Relaxed structures: Pnnm CaBr2(100) on Fddd RuAl2(101)

4 cells of CaBr2(100) on 3 of RuAl2(101), with [01-1] along [010]; the film is strained by +3.9% and −4.3% in the plane and +0.0% along its normal. The learned potential PET-MAD placed the film on the substrate, for up to three pairs of terminations. DFT then relaxed up to 6 Å on each side of the interface, with the rest of the substrate held and the rest of the film rigid, and the same atoms of each slab alone.

The interface (132 Al, 48 Br, 24 Ca and 66 Ru atoms), relaxed in r2SCAN+rVV10:
270
Lattice="0 7.9625 0 -14.9276 0 0 0 0 56" pbc="T T F"
Al -11.357 3.375 6.919
Al -6.381 3.375 6.919
Al -1.406 3.375 6.919
Al -13.85 6.576 6.919
Al -8.874 6.576 6.919
Al -3.898 6.576 6.919
Al -11.255 0.454 7.044
Al -6.28 0.454 7.044
Al -1.304 0.454 7.044
Al -13.742 1.532 7.05
Al -8.767 1.532 7.05
Al -3.791 1.532 7.05
Ru -13.826 4.008 7.251
Ru -8.851 4.008 7.251
Ru -3.875 4.008 7.251
Ru -11.342 5.936 7.254
Ru -6.367 5.936 7.254
Ru -1.391 5.936 7.254
Al -9.968 2.662 9.104
Al -4.992 2.662 9.104
Al -0.016 2.662 9.104
Al -12.455 7.287 9.103
Al -7.479 7.287 9.103
Al -2.504 7.287 9.103
Ru -14.902 0.015 9.192
Ru -9.926 0.015 9.192
Ru -4.95 0.015 9.192
Ru -12.415 1.968 9.198
Ru -7.439 1.968 9.198
Ru -2.463 1.968 9.198
Al -12.368 4.578 9.164
Al -7.392 4.578 9.164
Al -2.416 4.578 9.164
Al -14.855 5.37 9.163
Al -9.88 5.37 9.163
Al -4.904 5.37 9.163
Al -13.482 0.626 11.21
Al -8.506 0.626 11.21
Al -3.53 0.626 11.21
Al -10.994 1.363 11.211
Al -6.018 1.363 11.211
Al -1.042 1.363 11.211
Al -13.526 3.335 11.209
Al -8.55 3.335 11.209
Al -3.574 3.335 11.209
Al -11.039 6.616 11.209
Al -6.063 6.616 11.209
Al -1.088 6.616 11.209
Ru -11.031 3.982 11.252
Ru -6.055 3.982 11.252
Ru -1.079 3.982 11.252
Ru -13.519 5.967 11.254
Ru -8.543 5.967 11.254
Ru -3.567 5.967 11.254
Ru -12.137 0 13.292
Ru -7.161 0 13.292
Ru -2.185 0 13.292
Ru -14.624 1.991 13.292
Ru -9.649 1.991 13.292
Ru -4.673 1.991 13.292
Al -12.137 2.621 13.292
Al -7.161 2.621 13.292
Al -2.185 2.621 13.292
Al -14.624 4.611 13.292
Al -9.649 4.611 13.292
Al -4.673 4.611 13.292
Al -12.137 5.342 13.292
Al -7.161 5.342 13.292
Al -2.185 5.342 13.292
Al -14.624 7.332 13.292
Al -9.649 7.332 13.292
Al -4.673 7.332 13.292
Al -10.758 0.63 15.364
Al -5.782 0.63 15.364
Al -0.806 0.63 15.364
Al -13.246 1.36 15.364
Al -8.27 1.36 15.364
Al -3.294 1.36 15.364
Al -10.758 3.351 15.364
Al -5.782 3.351 15.364
Al -0.806 3.351 15.364
Ru -13.246 3.981 15.364
Ru -8.27 3.981 15.364
Ru -3.294 3.981 15.364
Ru -10.758 5.972 15.364
Ru -5.782 5.972 15.364
Ru -0.806 5.972 15.364
Al -13.246 6.602 15.364
Al -8.27 6.602 15.364
Al -3.294 6.602 15.364
Ru -14.356 0 17.435
Ru -9.38 0 17.435
Ru -4.404 0 17.435
Ru -11.868 1.991 17.435
Ru -6.892 1.991 17.435
Ru -1.916 1.991 17.435
Al -14.356 2.621 17.435
Al -9.38 2.621 17.435
Al -4.404 2.621 17.435
Al -11.868 4.611 17.435
Al -6.892 4.611 17.435
Al -1.916 4.611 17.435
Al -14.356 5.342 17.435
Al -9.38 5.342 17.435
Al -4.404 5.342 17.435
Al -11.868 7.332 17.435
Al -6.892 7.332 17.435
Al -1.916 7.332 17.435
Al -12.977 0.63 19.506
Al -8.001 0.63 19.506
Al -3.026 0.63 19.506
Al -10.489 1.36 19.506
Al -5.513 1.36 19.506
Al -0.538 1.36 19.506
Al -12.977 3.351 19.506
Al -8.001 3.351 19.506
Al -3.026 3.351 19.506
Ru -10.489 3.981 19.506
Ru -5.513 3.981 19.506
Ru -0.538 3.981 19.506
Ru -12.977 5.972 19.506
Ru -8.001 5.972 19.506
Ru -3.026 5.972 19.506
Al -10.489 6.602 19.506
Al -5.513 6.602 19.506
Al -0.538 6.602 19.506
Ru -11.599 0 21.577
Ru -6.623 0 21.577
Ru -1.647 0 21.577
Ru -14.087 1.991 21.577
Ru -9.111 1.991 21.577
Ru -4.135 1.991 21.577
Al -11.599 2.621 21.577
Al -6.623 2.621 21.577
Al -1.647 2.621 21.577
Al -14.087 4.611 21.577
Al -9.111 4.611 21.577
Al -4.135 4.611 21.577
Al -11.599 5.342 21.577
Al -6.623 5.342 21.577
Al -1.647 5.342 21.577
Al -14.087 7.332 21.577
Al -9.111 7.332 21.577
Al -4.135 7.332 21.577
Al -0.274 0.628 23.637
Al -10.21 3.34 23.644
Al -5.234 3.331 23.631
Ru -12.702 3.988 23.643
Ru -7.726 3.984 23.645
Ru -2.745 3.978 23.634
Ru -10.199 5.978 23.645
Ru -5.236 5.974 23.642
Ru -0.26 5.968 23.636
Al -2.743 6.614 23.633
Al -10.232 0.623 23.654
Al -5.25 0.623 23.661
Al -12.722 1.381 23.653
Al -7.74 1.372 23.663
Al -2.762 1.366 23.657
Al -0.247 3.339 23.659
Al -12.688 6.628 23.66
Al -7.714 6.622 23.659
Ru -13.792 0.031 25.674
Ru -8.809 0.033 25.736
Ru -3.824 0.035 25.706
Ru -11.333 1.983 25.713
Ru -6.35 1.957 25.742
Ru -1.337 1.986 25.733
Al -8.79 2.678 25.746
Al -3.792 2.703 25.697
Al -11.324 4.585 25.69
Al -6.34 4.587 25.673
Al -1.384 4.59 25.715
Al -13.826 5.346 25.708
Al -8.847 5.368 25.729
Al -3.873 5.394 25.704
Al -11.247 7.306 25.747
Al -1.311 7.274 25.697
Al -13.79 2.635 25.794
Al -6.259 7.274 25.762
Ru -4.889 3.993 27.614
Ru -2.399 5.909 27.587
Ru -12.318 5.98 27.586
Al -9.98 1.448 27.682
Al -4.843 1.516 27.677
Ru -14.87 4.041 27.74
Ru -9.872 3.978 27.672
Ru -7.363 5.915 27.669
Al -7.386 0.405 27.789
Al -2.376 0.431 27.75
Al -12.475 0.466 27.764
Al -7.342 3.405 27.833
Al -14.804 6.686 27.815
Al -0.05 1.57 27.949
Al -2.411 3.348 27.9
Al -12.384 3.468 27.901
Al -9.843 6.544 27.95
Al -4.884 6.49 28
Br -7.516 1.311 30.189
Br -11.028 3.108 30.251
Br -0.145 4.92 30.282
Br -3.75 7.025 30.382
Ca -12.259 5.72 30.657
Ca -8.363 4.129 30.86
Ca -4.647 1.807 31.002
Ca -0.957 7.693 30.974
Br -9.625 6.37 32.044
Br -13.235 0.163 32.059
Br -2.025 2.156 32.151
Br -5.755 4.177 32.186
Br -5.74 0.171 33.119
Br -13.11 4.176 33.103
Br -9.328 2.291 33.151
Br -1.908 6.179 33.228
Ca -11.99 1.861 34.27
Ca -0.789 3.836 34.326
Ca -4.557 5.845 34.349
Ca -8.327 7.86 34.328
Br -14.493 1.79 35.847
Br -3.297 3.781 35.847
Br -7.029 5.772 35.847
Br -10.761 7.762 35.847
Br -7.032 1.791 36.13
Br -10.764 3.782 36.13
Br -14.496 5.773 36.13
Br -3.3 7.763 36.13
Ca -4.56 1.873 37.636
Ca -8.292 3.864 37.636
Ca -12.024 5.854 37.636
Ca -0.828 7.845 37.636
Br -2.089 1.955 39.142
Br -5.821 3.946 39.142
Br -9.552 5.936 39.142
Br -13.284 7.927 39.142
Br -9.55 1.952 39.428
Br -13.282 3.943 39.428
Br -2.087 5.934 39.428
Br -5.818 7.924 39.428
Ca -12.021 1.87 40.936
Ca -0.826 3.861 40.936
Ca -4.558 5.851 40.936
Ca -8.29 7.842 40.936
Br -14.493 1.79 42.443
Br -3.297 3.781 42.443
Br -7.029 5.772 42.443
Br -10.761 7.762 42.443
Br -7.032 1.791 42.726
Br -10.764 3.782 42.726
Br -14.496 5.773 42.726
Br -3.3 7.763 42.726
Ca -4.582 1.85 44.238
Ca -8.314 3.841 44.238
Ca -12.046 5.831 44.238
Ca -0.85 7.822 44.238
Br -9.572 1.773 45.819
Br -13.304 3.764 45.819
Br -2.109 5.754 45.819
Br -5.84 7.745 45.819
Br -2.225 1.727 45.935
Br -5.957 3.718 45.935
Br -9.689 5.709 45.935
Br -13.421 7.699 45.935
Ca -11.998 1.754 47.459
Ca -0.803 3.745 47.459
Ca -4.534 5.736 47.459
Ca -8.266 7.726 47.459
Br -10.355 0.35 49.211
Br -14.087 2.34 49.211
Br -2.891 4.331 49.211
Br -6.623 6.322 49.211

The strained slab of Pnnm CaBr2(100) alone (48 Br and 24 Ca atoms), relaxed in r2SCAN+rVV10:
72
Lattice="0 7.9625 0 -14.9276 0 0 0 0 33.6" pbc="T T F"
Br -2.844 0.398 6.875
Br -6.576 2.389 6.875
Br -10.308 4.379 6.875
Br -14.04 6.37 6.875
Ca -4.487 1.804 8.628
Ca -8.219 3.794 8.628
Ca -11.951 5.785 8.628
Ca -0.755 7.776 8.628
Br -9.639 1.781 10.156
Br -13.371 3.772 10.156
Br -2.175 5.762 10.156
Br -5.907 7.753 10.156
Br -2.06 1.823 10.267
Br -5.792 3.813 10.267
Br -9.524 5.804 10.267
Br -13.256 7.795 10.267
Ca -11.996 1.897 11.847
Ca -0.8 3.888 11.847
Ca -4.532 5.879 11.847
Ca -8.264 7.869 11.847
Br -14.447 1.84 13.361
Br -3.251 3.831 13.361
Br -6.983 5.821 13.361
Br -10.715 7.812 13.361
Br -6.986 1.841 13.644
Br -10.718 3.832 13.644
Br -14.45 5.822 13.644
Br -3.254 7.813 13.644
Ca -4.514 1.923 15.15
Ca -8.246 3.913 15.15
Ca -11.978 5.904 15.15
Ca -0.782 7.895 15.15
Br -13.238 0.014 16.656
Br -2.042 2.005 16.656
Br -5.774 3.995 16.656
Br -9.506 5.986 16.656
Br -5.772 0.012 16.942
Br -9.504 2.002 16.942
Br -13.236 3.993 16.942
Br -2.04 5.984 16.942
Ca -11.975 1.92 18.45
Ca -0.78 3.911 18.45
Ca -4.511 5.901 18.45
Ca -8.243 7.892 18.45
Br -14.447 1.84 19.957
Br -3.251 3.831 19.957
Br -6.983 5.821 19.957
Br -10.715 7.812 19.957
Br -6.986 1.841 20.24
Br -10.718 3.832 20.24
Br -14.45 5.822 20.24
Br -3.254 7.813 20.24
Ca -4.536 1.9 21.752
Ca -8.268 3.89 21.752
Ca -12 5.881 21.752
Ca -0.804 7.872 21.752
Br -9.526 1.823 23.333
Br -13.258 3.813 23.333
Br -2.062 5.804 23.333
Br -5.794 7.795 23.333
Br -2.179 1.777 23.449
Br -5.911 3.768 23.449
Br -9.643 5.758 23.449
Br -13.375 7.749 23.449
Ca -11.952 1.804 24.973
Ca -0.756 3.795 24.973
Ca -4.488 5.785 24.973
Ca -8.22 7.776 24.973
Br -10.309 0.4 26.725
Br -14.041 2.39 26.725
Br -2.845 4.381 26.725
Br -6.577 6.371 26.725
